Relaxed structures from a DFT study of a Si dangling bond (backed by three O) near the interface of SiO2 on Si(001) (model 3)

They can include metastable forms and reference structures, such as a clean host or a free molecule. Learned potentials proposed many of the starting structures, and made any amorphous part.

A periodic cell (H11O138Si266, net moment 1 μB), relaxed in HSE06:
415
Lattice="10.8886 10.8886 0 -10.8886 10.8886 0 0.5359 0.1607 30.0152" pbc="T T T"
O -8.067 8.186 0.175
O 2.821 8.186 0.175
O -2.565 2.702 0.273
O -2.565 13.591 0.274
Si 1.668 7.095 0.623
Si -6.948 9.306 0.646
Si 3.941 9.307 0.646
Si -6.478 15.002 0.639
Si 4.412 15.001 0.639
Si 1.668 17.982 0.623
Si -9.593 12.162 0.727
Si 1.296 12.163 0.727
Si -3.424 7.373 0.801
Si -1.737 9.102 0.767
Si -3.635 12.447 0.788
Si 7.255 12.446 0.788
Si -3.424 18.261 0.799
Si -1.734 19.99 0.762
Si -1.45 3.77 0.853
Si -1.45 14.659 0.853
Si 2.836 5.414 1.867
Si 2.836 16.302 1.867
Si -2.56 5.511 1.997
Si -5.303 8.204 1.964
Si 0.097 8.203 1.986
Si 5.586 8.204 1.964
Si -8.057 10.909 1.989
Si 2.831 10.91 1.989
Si -2.56 16.4 1.997
Si 0.097 19.091 1.985
Si -2.582 10.843 2.115
Si 8.309 10.841 2.113
Si -5.213 13.652 2.064
Si 5.676 13.651 2.064
Si 0.06 2.613 2.185
Si 0.059 13.502 2.185
Si 1.5 4.084 3.329
Si -6.659 6.761 3.279
Si 4.23 6.762 3.279
Si -6.659 12.269 3.337
Si 4.23 12.269 3.337
Si 1.5 14.973 3.329
Si -3.909 4.157 3.411
Si -1.166 6.785 3.391
Si -9.43 9.561 3.362
Si -4.042 9.565 3.422
Si 1.459 9.561 3.362
Si 6.848 9.565 3.42
Si -3.91 15.046 3.41
Si -1.166 17.674 3.391
Si -1.248 12.156 3.528
Si 9.641 12.155 3.527
Si 0.173 5.428 4.745
Si -5.326 5.466 4.736
Si -8.031 8.149 4.65
Si 2.858 8.149 4.65
Si -2.603 8.164 4.7
Si -8.027 13.623 4.702
Si 2.861 13.623 4.703
Si 0.173 16.317 4.745
Si -5.327 16.355 4.736
Si -2.603 19.053 4.7
Si -2.593 2.734 4.766
Si 0.149 10.844 4.826
Si -5.353 10.929 4.774
Si 5.537 10.929 4.773
Si -2.593 13.624 4.766
Si 0.149 21.733 4.826
Si -1.202 4.073 6.1
Si -3.954 6.821 6.088
Si 1.526 6.809 6.073
Si -6.709 9.517 6.067
Si -1.254 9.493 6.117
Si 4.18 9.517 6.067
Si -9.382 12.262 6.096
Si -3.97 12.279 6.115
Si 1.507 12.262 6.096
Si 6.919 12.279 6.115
Si -6.676 14.981 6.082
Si -1.203 14.962 6.101
Si 4.213 14.981 6.082
Si -3.954 17.71 6.088
Si 1.526 17.698 6.073
Si -1.254 20.382 6.117
Si -2.585 5.439 7.43
Si 0.134 8.141 7.439
Si -5.326 8.184 7.44
Si 5.562 8.184 7.44
Si -8.046 10.882 7.444
Si 2.842 10.882 7.444
Si -2.585 16.328 7.43
Si 0.134 19.029 7.439
Si 0.142 2.713 7.468
Si 2.866 5.454 7.455
Si -2.601 10.896 7.456
Si 8.288 10.896 7.456
Si -5.322 13.634 7.459
Si 0.142 13.602 7.468
Si 5.567 13.634 7.458
Si 2.866 16.343 7.455
Si 1.507 4.08 8.806
Si -1.219 6.782 8.792
Si 4.222 6.819 8.822
Si -3.977 9.548 8.808
Si 1.474 9.521 8.796
Si 6.912 9.548 8.808
Si -1.236 12.248 8.828
Si 9.653 12.247 8.828
Si -6.686 12.26 8.782
Si 4.202 12.26 8.782
Si -3.942 14.982 8.808
Si 1.506 14.968 8.806
Si 6.947 14.982 8.808
Si -1.219 17.671 8.792
Si 4.222 17.708 8.822
Si 1.473 20.41 8.797
Si -2.6 8.149 10.115
Si -2.6 19.038 10.115
Si 0.138 5.424 10.156
Si 2.839 8.183 10.172
Si -5.343 10.931 10.155
Si 0.128 10.873 10.172
Si 5.546 10.931 10.155
Si -8.016 13.612 10.165
Si -2.601 13.619 10.189
Si 2.872 13.612 10.165
Si 8.288 13.618 10.19
Si -5.291 16.342 10.17
Si 0.138 16.313 10.156
Si 5.598 16.342 10.17
Si 2.839 19.071 10.172
Si 0.128 21.762 10.172
Si -1.216 4.088 11.537
Si -3.928 6.813 11.524
Si 1.499 6.772 11.514
Si -1.265 9.493 11.483
Si 9.623 9.493 11.484
Si -6.703 9.587 11.514
Si 4.185 9.587 11.514
Si -9.373 12.239 11.506
Si 1.516 12.239 11.506
Si -4.014 12.287 11.542
Si 6.875 12.287 11.542
Si -6.643 14.975 11.525
Si -1.216 14.977 11.537
Si 4.245 14.974 11.525
Si -3.928 17.702 11.524
Si 1.499 17.661 11.514
Si 0.167 2.705 12.845
Si 0.069 8.091 12.825
Si -5.315 8.219 12.804
Si 5.573 8.219 12.804
Si -2.675 10.839 12.799
Si 8.214 10.839 12.799
Si 0.167 13.593 12.845
Si 0.069 18.979 12.826
Si 2.908 5.445 12.882
Si -2.571 5.452 12.91
Si -8.042 10.923 12.938
Si 2.846 10.923 12.938
Si -2.571 16.341 12.91
Si 2.908 16.334 12.882
Si -5.332 13.663 12.981
Si 5.557 13.663 12.981
Si 1.431 9.439 14.121
Si -1.289 12.2 14.052
Si 9.599 12.2 14.051
Si 1.431 20.328 14.121
Si 1.558 4.048 14.21
Si 4.275 6.888 14.191
Si -4.009 9.523 14.238
Si 6.88 9.523 14.238
Si 1.558 14.937 14.21
Si 4.275 17.777 14.191
Si -1.233 6.792 14.315
Si -3.926 15.049 14.331
Si 6.963 15.049 14.33
Si -1.233 17.681 14.316
Si -6.696 12.298 14.37
Si 4.193 12.297 14.37
Si -0.009 10.754 15.377
Si 10.879 10.754 15.377
Si 2.815 8.175 15.511
Si -2.511 13.561 15.507
Si 8.377 13.561 15.506
Si 2.815 19.063 15.511
Si 0.213 5.389 15.563
Si -5.13 5.762 15.642
Si 5.758 5.762 15.643
Si -2.643 8.189 15.631
Si 8.245 8.189 15.63
Si 0.213 16.277 15.564
Si 3.031 2.97 15.748
Si -5.31 10.901 15.66
Si 5.578 10.901 15.66
Si 3.032 13.859 15.748
O 1.05 0.884 16.1
O 1.051 11.772 16.101
Si -0.786 3.652 16.753
Si -0.785 14.54 16.753
Si 4.206 4.631 16.852
Si 1.782 6.561 16.869
Si -6.883 9.631 16.877
Si 4.005 9.631 16.877
Si -1.5 9.757 16.884
Si 9.388 9.756 16.883
Si -3.628 12.044 16.901
Si 7.261 12.044 16.901
Si 4.207 15.519 16.851
Si 1.782 17.449 16.868
Si 0.809 2.017 17.231
O 2.324 2.609 17.238
Si 0.81 12.905 17.232
O 2.325 13.498 17.238
Si -3.986 7.13 17.252
Si 6.902 7.131 17.252
O 3.002 5.609 17.405
O -2.549 10.912 17.409
O 8.34 10.912 17.409
O 3.002 16.497 17.405
H -7.795 10.566 17.59
H 3.093 10.566 17.59
H -1.202 4.047 18.109
O -5.884 14.899 18.126
H -1.202 14.935 18.11
O 5.006 14.9 18.125
O 1.053 7.206 18.172
O -0.909 8.992 18.208
O -4.145 12.897 18.191
O 6.745 12.898 18.191
O 1.053 18.093 18.172
O -0.909 19.879 18.206
Si -5.519 8.538 18.381
Si 5.371 8.539 18.382
O 0.289 1.247 18.553
O 0.292 12.135 18.555
O -3.347 4.457 18.899
O -1.342 6.445 18.946
Si -0.282 7.68 18.932
Si -4.591 14.295 18.867
Si 6.299 14.296 18.867
O -3.348 15.345 18.897
O -1.343 17.331 18.943
Si -0.283 18.567 18.93
Si -2.913 6.019 19.127
Si -2.914 16.907 19.126
O -4.908 9.815 19.235
O 5.979 9.818 19.236
O -6.125 7.52 19.527
O 4.768 7.521 19.529
Si 0.02 1.24 20.14
Si 0.023 12.13 20.142
O 0.156 8.132 20.42
O -5.06 14.002 20.367
O 5.828 14.003 20.367
O 0.152 19.018 20.419
O -1.563 12.065 20.516
O 9.323 12.066 20.515
O 0.66 2.597 20.701
O -3.173 6.306 20.718
Si -5.237 10.393 20.718
Si 5.649 10.396 20.718
O -10.197 10.771 20.729
O 0.696 10.774 20.733
O 0.661 13.489 20.701
O -3.174 17.194 20.717
O -6.222 11.668 20.754
O 4.663 11.671 20.753
O -7.639 13.829 21.023
O 3.249 13.835 21.022
Si -6.324 7.664 21.134
Si 4.567 7.666 21.134
Si -6.173 13.216 21.224
Si 4.714 13.219 21.224
O 1.597 4.952 21.418
Si 0.046 9.434 21.372
O -3.848 10.874 21.36
O 7.036 10.879 21.362
O 1.594 15.843 21.426
Si 0.041 20.32 21.37
O 3.047 7.249 21.482
O -5.971 9.197 21.536
O 4.915 9.2 21.536
O 3.045 18.138 21.484
Si 1.782 3.333 21.584
O -1.532 9.7 21.626
O 9.351 9.699 21.623
Si -2.294 11.125 21.626
Si 8.592 11.125 21.625
Si 1.782 14.225 21.586
O -5.36 6.69 21.977
O 5.531 6.694 21.98
Si -3.872 6.103 22.171
Si -3.87 16.993 22.171
Si 2.336 6.068 22.324
Si 2.335 16.959 22.33
O -3.919 4.548 22.637
O -3.919 15.438 22.639
O 0.786 9.161 22.772
O -5.668 13.391 22.753
O 5.219 13.393 22.753
O 0.781 20.05 22.769
O 1.529 2.816 23.088
O 3.476 5.25 23.127
O -2.145 11.815 23.068
O 8.745 11.814 23.068
O 1.531 13.702 23.088
O 3.477 16.14 23.129
O 1.345 6.698 23.424
O -3.155 6.941 23.358
O 1.351 17.593 23.433
O -3.148 17.831 23.355
Si -4.689 14.371 23.593
Si 6.2 14.371 23.592
H 1.967 3.239 23.831
H 1.971 14.122 23.831
Si 0.668 8.065 23.946
Si 0.671 18.96 23.951
O -0.862 7.749 24.26
O -0.858 18.638 24.27
O -3.676 13.439 24.433
O 7.213 13.439 24.432
Si -2.798 12.085 24.51
Si 8.092 12.086 24.509
Si 3.921 5.106 24.66
Si -2.297 7.213 24.702
O -5.566 15.209 24.664
O 5.325 15.211 24.665
Si 3.922 15.994 24.662
Si -2.295 18.103 24.703
O -3.707 10.802 24.947
O 7.183 10.803 24.946
O 2.735 4.216 25.324
O 4.072 6.555 25.337
O 1.366 8.617 25.278
O 2.737 15.101 25.325
O 4.071 17.442 25.342
O 1.37 19.53 25.271
O -2.145 5.819 25.527
O -1.57 12.327 25.53
O 9.32 12.328 25.529
O -2.148 16.708 25.528
O -2.936 8.362 25.658
O 7.95 8.362 25.656
O -5.447 8.816 25.748
O 5.44 8.819 25.746
Si -4.005 9.548 25.936
Si 6.883 9.549 25.935
H -8.042 10.599 25.885
O 0.764 2.68 26.177
O 0.765 13.568 26.176
Si -6.343 7.645 26.438
Si 4.55 7.643 26.434
Si -8.739 9.434 26.44
Si 2.147 9.43 26.442
Si 2.039 3.562 26.626
Si -0.729 13.118 26.649
Si 2.04 14.448 26.626
Si -0.729 2.229 26.651
O -1.523 3.608 26.991
Si -1.905 5.188 26.998
O -1.522 14.497 26.989
Si -1.904 16.077 26.998
O -7.648 8.38 27.054
O 3.243 8.372 27.063
O -7.751 13.507 27.335
O 3.136 13.505 27.338
O -3.962 10.17 27.439
O 6.927 10.169 27.439
O -5.565 15.022 27.433
O 5.32 15.024 27.433
O 5.401 6.815 27.546
O 1.632 4.762 27.615
O -5.494 6.817 27.552
O 1.082 9.94 27.561
O 1.633 15.649 27.614
O 1.096 20.838 27.559
O -0.691 6.02 27.704
O -0.689 16.909 27.703
O -3.274 5.369 27.83
O -5.513 12.322 27.77
O 5.378 12.324 27.77
O -3.271 16.256 27.834
O -0.539 12.067 27.875
O 10.352 12.064 27.874
Si -6.307 13.703 28.026
Si 4.581 13.702 28.026
Si -4.852 16.322 28.11
Si 6.034 16.323 28.111
Si -4.731 11.106 28.512
Si 6.158 11.107 28.512
Si 0.583 5.518 28.577
Si 0.133 10.764 28.582
Si 11.028 10.76 28.579
Si 0.585 16.405 28.576
O -0.966 9.743 29.207
O 9.93 9.736 29.202
O 1.39 6.707 29.313
O -5.779 10.18 29.328
O 5.11 10.181 29.329
O 1.391 17.594 29.313
H -3.173 7.286 29.386
H -3.173 18.173 29.385
O -3.671 11.805 29.503
O 7.219 11.804 29.502
O 0.013 4.453 29.636
O -6.481 14.014 29.605
O 4.408 14.013 29.606
O 0.012 15.341 29.635
O -5.107 16.234 29.714
O 5.783 16.232 29.716
H 2.384 2.369 29.763
H 2.385 13.26 29.764
O -9.926 11.232 29.882
O 0.963 11.234 29.881

A periodic cell (H11O138Si266, charge -1), relaxed in HSE06:
415
Lattice="10.8886 10.8886 0 -10.8886 10.8886 0 0.5359 0.1607 30.0152" pbc="T T T"
O -8.07 8.188 0.179
O 2.834 8.177 0.193
O -2.566 2.702 0.276
O -2.567 13.597 0.281
Si 1.667 7.1 0.617
Si -6.948 9.308 0.647
Si 3.942 9.309 0.641
Si -6.481 15.006 0.633
Si 4.41 15.006 0.639
Si 1.664 17.984 0.622
Si 1.273 12.138 0.704
Si -9.595 12.164 0.727
Si -1.449 3.773 0.846
Si -3.423 7.378 0.802
Si -1.742 9.115 0.751
Si -3.633 12.448 0.788
Si 7.253 12.442 0.776
Si -3.426 18.261 0.8
Si -1.736 19.99 0.763
Si -1.444 14.658 0.851
Si 2.833 5.417 1.864
Si 2.836 16.306 1.869
Si -2.561 5.513 1.994
Si -5.303 8.206 1.966
Si 0.092 8.21 1.974
Si 5.585 8.206 1.964
Si -8.058 10.912 1.989
Si 2.823 10.909 1.978
Si -2.558 16.4 1.994
Si 0.096 19.092 1.987
Si -2.581 10.844 2.116
Si 8.306 10.843 2.111
Si 5.674 13.649 2.058
Si -5.214 13.656 2.06
Si 0.058 2.617 2.184
Si 0.069 13.5 2.177
Si 1.5 4.087 3.327
Si -6.66 6.765 3.28
Si 4.229 6.761 3.277
Si -6.658 12.273 3.335
Si 4.224 12.267 3.327
Si 1.499 14.973 3.326
Si -3.91 4.156 3.405
Si -1.164 6.79 3.384
Si -9.43 9.563 3.362
Si -4.043 9.57 3.422
Si 1.456 9.561 3.356
Si 6.848 9.565 3.42
Si -3.91 15.047 3.408
Si -1.167 17.675 3.391
Si -1.245 12.161 3.523
Si 9.64 12.157 3.524
Si 2.855 8.151 4.645
Si 0.17 5.431 4.741
Si -5.326 5.466 4.733
Si -8.032 8.152 4.652
Si -2.603 8.165 4.696
Si -8.029 13.625 4.702
Si 2.862 13.623 4.699
Si 0.173 16.317 4.745
Si -5.327 16.357 4.734
Si -2.603 19.055 4.7
Si -2.594 2.735 4.763
Si 0.148 10.845 4.822
Si -5.355 10.932 4.774
Si 5.533 10.931 4.768
Si -2.592 13.625 4.763
Si 0.147 21.735 4.825
Si -1.203 4.074 6.098
Si -3.954 6.822 6.085
Si 1.525 6.81 6.07
Si -6.71 9.52 6.068
Si -1.255 9.495 6.113
Si 4.178 9.518 6.063
Si -9.382 12.263 6.096
Si -3.969 12.281 6.113
Si 1.506 12.262 6.093
Si 6.917 12.279 6.111
Si -6.675 14.982 6.081
Si -1.203 14.963 6.1
Si 4.213 14.981 6.08
Si -3.955 17.71 6.087
Si 1.525 17.699 6.073
Si -1.254 20.383 6.117
Si -2.586 5.44 7.428
Si 0.133 8.142 7.436
Si -5.327 8.185 7.439
Si 5.561 8.186 7.438
Si -8.048 10.883 7.445
Si 2.842 10.883 7.442
Si -2.585 16.329 7.43
Si 0.134 19.03 7.44
Si 0.14 2.715 7.467
Si 2.865 5.455 7.453
Si -2.601 10.897 7.454
Si 8.286 10.897 7.454
Si -5.322 13.636 7.457
Si 0.142 13.603 7.467
Si 5.566 13.635 7.457
Si 2.866 16.343 7.453
Si 1.506 4.081 8.805
Si -1.219 6.783 8.79
Si 4.222 6.82 8.821
Si -3.977 9.549 8.807
Si 1.473 9.522 8.795
Si 6.911 9.549 8.807
Si -1.236 12.248 8.826
Si 9.652 12.248 8.827
Si -6.686 12.261 8.781
Si 4.202 12.26 8.78
Si -3.942 14.982 8.808
Si 1.506 14.969 8.806
Si 6.947 14.982 8.807
Si -1.22 17.671 8.793
Si 4.222 17.708 8.821
Si 1.473 20.411 8.798
Si -2.601 8.15 10.114
Si -2.601 19.039 10.116
Si 0.137 5.425 10.155
Si 2.838 8.183 10.171
Si -5.343 10.931 10.154
Si 0.128 10.873 10.171
Si 5.546 10.931 10.154
Si -8.016 13.614 10.165
Si -2.601 13.619 10.189
Si 2.873 13.613 10.164
Si 8.287 13.619 10.189
Si -5.291 16.343 10.169
Si 0.138 16.313 10.156
Si 5.598 16.342 10.17
Si 2.838 19.071 10.173
Si 0.127 21.762 10.172
Si -1.216 4.088 11.536
Si -3.927 6.813 11.523
Si 1.5 6.772 11.514
Si -1.264 9.493 11.483
Si 9.623 9.493 11.485
Si -6.703 9.587 11.514
Si 4.186 9.587 11.514
Si -9.373 12.239 11.506
Si 1.516 12.238 11.505
Si -4.013 12.287 11.542
Si 6.875 12.287 11.543
Si -6.643 14.975 11.526
Si -1.216 14.977 11.537
Si 4.245 14.974 11.526
Si -3.928 17.702 11.524
Si 1.499 17.66 11.516
Si 0.167 2.705 12.845
Si 0.07 8.09 12.826
Si -5.315 8.219 12.804
Si 5.573 8.22 12.805
Si -2.675 10.838 12.799
Si 8.213 10.839 12.801
Si 0.167 13.592 12.845
Si 0.069 18.978 12.828
Si 2.908 5.446 12.883
Si -2.571 5.452 12.911
Si -8.042 10.923 12.938
Si 2.847 10.923 12.938
Si -2.571 16.341 12.911
Si 2.908 16.333 12.884
Si -5.331 13.664 12.981
Si 5.557 13.663 12.982
Si 1.432 9.438 14.121
Si -1.288 12.198 14.051
Si 9.6 12.2 14.052
Si 1.432 20.328 14.121
Si 1.557 4.049 14.211
Si 4.276 6.888 14.193
Si -4.007 9.522 14.239
Si 6.88 9.522 14.241
Si 1.558 14.935 14.212
Si 4.277 17.776 14.192
Si -1.233 6.792 14.317
Si -3.925 15.05 14.332
Si 6.964 15.049 14.331
Si -1.234 17.679 14.318
Si -6.696 12.298 14.369
Si 4.193 12.296 14.371
Si -0.009 10.753 15.378
Si 10.879 10.754 15.378
Si 2.816 8.174 15.512
Si -2.509 13.56 15.507
Si 8.378 13.561 15.508
Si 2.816 19.062 15.511
Si 0.213 5.389 15.567
Si -5.128 5.762 15.644
Si 5.76 5.764 15.646
Si -2.642 8.188 15.632
Si 8.243 8.186 15.634
Si 0.212 16.274 15.566
Si 3.032 2.971 15.747
Si -5.31 10.9 15.658
Si 5.578 10.9 15.662
Si 3.03 13.856 15.751
O 1.049 0.882 16.103
O 1.051 11.775 16.096
Si -0.784 3.65 16.756
Si -0.783 14.535 16.759
Si 4.207 4.631 16.852
Si 1.781 6.563 16.873
Si -6.88 9.629 16.876
Si 4.006 9.63 16.88
Si -1.498 9.754 16.887
Si 9.388 9.754 16.884
Si -3.626 12.043 16.899
Si 7.261 12.044 16.902
Si 4.208 15.518 16.852
Si 1.781 17.448 16.869
Si 0.811 2.014 17.237
O 2.326 2.608 17.236
Si 0.811 12.897 17.24
O 2.325 13.494 17.241
Si -3.982 7.126 17.255
Si 6.901 7.13 17.259
O 3.002 5.608 17.403
O -2.548 10.911 17.405
O 8.341 10.912 17.407
O 3.003 16.496 17.403
H -7.793 10.564 17.587
H 3.091 10.568 17.584
H -1.202 4.047 18.111
O -5.882 14.897 18.122
H -1.204 14.935 18.112
O 5.009 14.9 18.124
O 1.053 7.209 18.173
O -0.908 8.989 18.206
O -4.144 12.899 18.186
O 6.746 12.9 18.19
O 1.051 18.092 18.17
O -0.908 19.878 18.205
Si -5.514 8.536 18.38
Si 5.368 8.539 18.389
O 0.296 1.245 18.559
O 0.292 12.117 18.554
O -3.345 4.458 18.899
O -1.339 6.446 18.946
Si -0.278 7.684 18.944
Si -4.589 14.294 18.868
Si 6.3 14.297 18.872
O -3.347 15.345 18.894
O -1.345 17.332 18.945
Si -0.284 18.566 18.933
Si -2.907 6.018 19.137
Si -2.915 16.905 19.138
O -4.901 9.812 19.23
O 5.98 9.819 19.233
O -6.125 7.518 19.52
O 4.764 7.519 19.529
Si 0.029 1.239 20.149
Si 0.032 12.118 20.149
O 0.16 8.137 20.425
O -5.058 13.998 20.364
O 5.826 14.003 20.368
O 0.155 19.019 20.419
O -1.554 12.061 20.523
O 9.331 12.062 20.516
O 0.669 2.595 20.706
O -3.166 6.301 20.725
Si -5.225 10.389 20.716
Si 5.652 10.392 20.722
O -10.189 10.767 20.733
O 0.704 10.767 20.741
O -6.212 11.662 20.745
O 4.671 11.67 20.75
O 0.672 13.489 20.677
O -3.168 17.184 20.728
O -7.635 13.821 21.013
O 3.254 13.829 21.036
Si -6.319 7.658 21.13
Si 4.559 7.661 21.14
Si -6.171 13.21 21.223
Si 4.718 13.214 21.233
O 1.602 4.951 21.42
Si 0.066 9.426 21.406
O -3.836 10.865 21.354
O 7.044 10.874 21.355
O 1.604 15.841 21.419
Si 0.047 20.318 21.377
O 3.043 7.243 21.479
O -5.963 9.191 21.529
O 4.92 9.194 21.532
O 3.05 18.132 21.478
Si 1.793 3.338 21.589
O -1.519 9.698 21.639
O 9.357 9.698 21.626
Si -2.282 11.119 21.637
Si 8.597 11.125 21.63
Si 1.781 14.22 21.585
O -5.357 6.679 21.964
O 5.531 6.687 21.972
Si -3.868 6.099 22.18
Si -3.876 16.987 22.184
Si 2.324 6.075 22.341
Si 2.348 16.95 22.33
O -3.915 4.542 22.637
O -3.926 15.431 22.642
O -5.663 13.377 22.748
O 0.81 9.154 22.789
O 5.232 13.386 22.756
O 0.787 20.041 22.773
O 1.55 2.81 23.09
O 3.473 5.247 23.126
O -2.149 11.819 23.073
O 8.748 11.818 23.068
O 1.496 13.701 23.078
O 3.49 16.133 23.127
O 1.331 6.699 23.425
O -3.172 6.94 23.37
O 1.371 17.588 23.435
O -3.158 17.826 23.367
Si -4.696 14.362 23.599
Si 6.208 14.366 23.6
H 1.972 3.247 23.834
H 1.966 14.056 23.836
Si 0.697 8.083 24.011
Si 0.671 18.945 23.951
O -0.869 7.755 24.214
O -0.855 18.602 24.243
O -3.682 13.433 24.438
O 7.223 13.438 24.437
Si -2.795 12.083 24.52
Si 8.093 12.077 24.514
Si 3.915 5.113 24.665
Si -2.279 7.221 24.696
O -5.581 15.189 24.664
O 5.331 15.207 24.668
Si 3.924 15.985 24.665
Si -2.296 18.099 24.711
O -3.707 10.798 24.948
O 7.189 10.795 24.939
O 2.728 4.204 25.317
O 4.083 6.543 25.344
O 1.354 8.584 25.343
O 2.74 15.095 25.323
O 4.075 17.438 25.341
O 1.35 19.52 25.28
O -2.136 5.822 25.523
O -1.578 12.33 25.544
O 9.324 12.321 25.531
O -2.153 16.705 25.537
O -2.936 8.355 25.662
O 7.995 8.382 25.659
O -5.447 8.815 25.749
O 5.477 8.77 25.715
Si -3.999 9.543 25.938
Si 6.878 9.535 25.926
H -8.054 10.59 25.87
O 0.763 2.673 26.179
O 0.746 13.594 26.175
Si 2.263 9.686 26.321
Si -6.342 7.643 26.436
Si 4.5 7.672 26.446
Si -8.746 9.429 26.438
Si 2.037 3.562 26.622
Si 2.031 14.449 26.625
Si -0.731 2.229 26.651
Si -0.73 13.11 26.67
O -1.527 3.607 26.988
Si -1.906 5.191 26.993
O -7.651 8.378 27.048
O -1.534 14.492 27.006
Si -1.916 16.069 27.008
O 3.237 8.407 27.056
O -7.755 13.507 27.339
O -3.967 10.168 27.442
O 6.92 10.173 27.427
O 3.124 13.524 27.357
O -5.568 15.022 27.437
O 5.31 15.03 27.441
O 5.391 6.822 27.545
O 1.626 4.755 27.614
O -5.499 6.821 27.559
O 1.075 9.902 27.58
O 1.631 15.668 27.603
O 1.099 20.841 27.562
O -0.702 6.016 27.716
O -0.702 16.908 27.715
O -3.279 5.369 27.823
O -5.518 12.321 27.772
O 5.387 12.343 27.786
O -3.28 16.258 27.844
O -0.537 12.076 27.899
O 10.349 12.065 27.879
Si -6.31 13.706 28.024
Si 4.569 13.706 28.032
Si -4.867 16.34 28.102
Si 6.032 16.325 28.111
Si -4.732 11.108 28.511
Si 6.157 11.108 28.5
Si 0.583 5.521 28.57
Si 0.146 10.727 28.552
Si 11.027 10.762 28.579
Si 0.582 16.407 28.571
O 9.933 9.735 29.205
O -1.011 9.756 29.205
O 1.386 6.691 29.33
O -5.78 10.181 29.332
O 5.128 10.19 29.346
O 1.385 17.599 29.316
H -3.183 7.281 29.391
H -3.173 18.172 29.386
O -3.679 11.808 29.509
O 7.233 11.796 29.492
O 0.014 4.447 29.632
O -6.484 14.011 29.609
O 4.394 14.022 29.616
O 0.024 15.343 29.641
H 2.366 13.219 29.729
O -5.114 16.237 29.715
O 5.786 16.236 29.719
H 2.385 2.37 29.763
O -9.928 11.232 29.886
O 0.898 11.212 29.922
